Relaxed surfaces of CuBa2InS4 (I-4)

Miller indices refer to the conventional cell with roughly a = 7.2 Å, c = 7.4 Å. A slab's termination, or an adsorbate's site, needn't be the most stable one. Unless it was free, the lattice is the bulk crystal's, which may come from another functional.

A (101) slab (12 Ba, 6 Cu, 6 In and 24 S atoms), relaxed in r2SCAN with the first 22 atoms held:
48
Lattice="7.2319 0 0 0 10.7117 0 0 0 31.8047" pbc="T T F"
S 5.415 4.406 12.272
S 1.799 9.762 12.272
Ba 0 1.931 13.235
Ba 3.616 7.286 13.235
S 1.234 5.192 13.782
S 4.85 10.548 13.782
Ba 3.616 3.388 14.569
Ba 0 8.744 14.569
S 1.817 1.19 15.786
S 5.433 6.546 15.786
In 0 4.845 15.902
In 3.616 10.201 15.902
S 5.998 2.764 16.435
S 2.382 8.119 16.435
Cu 0 0.947 17.236
Cu 3.616 6.302 17.236
S 1.799 4.879 17.606
S 5.415 10.235 17.606
Ba 3.616 2.404 18.57
Ba 0 7.76 18.57
S 1.234 0.31 19.117
S 4.85 5.666 19.117
S 1.844 9.364 8.191
S 4.432 4.128 8.268
Ba 3.988 7.278 8.621
Ba 3.65 1.058 8.805
Ba 7.191 3.903 9.696
S 6.358 0.936 10.015
In 0.423 9.518 10.235
S 2.026 6.154 10.525
In 3.622 4.317 10.632
S 6.068 7.65 10.894
S 2.39 2.298 11.246
Cu 7.221 6.135 12.134
Cu 3.365 0.651 12.385
Ba 7.133 3.757 19.809
Ba 3.611 9.403 20.433
S 1.972 7.015 21.247
In 0.131 10.516 21.321
S 5.515 1.527 21.391
In 3.849 5.454 21.386
S 2.45 3.369 21.451
S 6.173 8.414 21.464
Cu 0.02 6.505 22.066
Cu 3.404 1.476 22.151
S 5.849 5.003 22.781
S 1.931 0.054 23.018
Ba 0.359 2.699 23.561

A (103) slab (20 Ba, 10 Cu, 10 In and 40 S atoms), relaxed in r2SCAN with the first 28 atoms held:
80
Lattice="12.098 0 0 -4.3231 13.8026 0 0 0 28.2382" pbc="T T F"
In 6.468 2.026 12.231
In 4.307 8.927 12.231
Ba 10.355 3.243 12.85
Ba 8.194 10.145 12.85
S 7.421 4.209 12.913
S 5.259 11.11 12.913
S -0.58 6.103 12.986
S -2.742 13.005 12.986
Ba 2.145 4.461 13.469
Ba -0.017 11.362 13.469
S 6.283 0.083 13.758
S 4.122 6.984 13.758
Cu 6.032 5.679 14.087
Cu 3.871 12.58 14.087
S 9.716 0.547 14.217
S 7.554 7.448 14.217
In 9.92 6.896 14.706
In 7.758 13.797 14.706
Ba 3.871 1.212 15.325
Ba 1.709 8.114 15.325
S 0.936 2.178 15.388
S -1.225 9.079 15.388
S 5.033 4.072 15.461
S 2.871 10.974 15.461
Ba 7.758 2.43 15.944
Ba 5.597 9.331 15.944
S 9.735 4.953 16.233
S 7.573 11.855 16.233
S 2.353 3.182 7.855
S 0.491 10.455 8.104
Ba 1.27 0.437 8.417
Ba 5.157 2.193 8.664
Ba 2.792 8.645 8.78
S 6.849 4.618 8.896
S 4.542 11.26 8.885
S 8.211 11.378 9.355
S 10.43 4.318 9.514
Cu 6.372 10.137 9.496
In -1.421 10.86 9.536
Cu 8.484 3.219 9.551
In 0.78 3.981 9.581
S -0.692 13.32 10.042
S 7.81 1.206 10.294
Ba 2.153 12.175 10.257
S 1.838 6.052 10.514
S 5.912 8.194 10.467
Ba 8.814 6.558 10.572
Ba 6.051 13.218 10.861
Ba 4.894 5.403 10.961
S 0.525 1.901 11.079
S -1.432 9.149 11.355
Cu 2.506 0.809 11.587
Cu 0.453 7.65 11.624
S 1.925 9.436 11.847
S 4.057 2.527 11.853
Cu -0.449 3.655 16.496
S 1.232 5.331 16.547
Cu -2.537 10.543 16.626
S -1.076 12.309 16.998
In 3.543 4.805 17.325
In 1.345 11.691 17.288
Ba 4.893 13.059 17.317
S 4.403 7.098 17.821
S 6.436 0.155 17.913
Ba 7.353 6.304 17.948
S 10.511 2.046 18.003
Ba 1.179 0.832 18.331
Ba -0.65 6.976 18.256
S 8.921 9.099 18.427
Cu 5.3 1.898 18.556
Cu 3.31 8.833 18.579
S 3.336 2.814 18.739
S 1.25 9.576 18.682
S 6.883 3.499 18.869
S 4.931 10.485 18.895
In 7.299 10.813 19.103
In 9.243 3.585 19.353
Ba -1.21 11.014 19.832
S 9.697 5.694 20.292
S -3.772 12.491 20.453
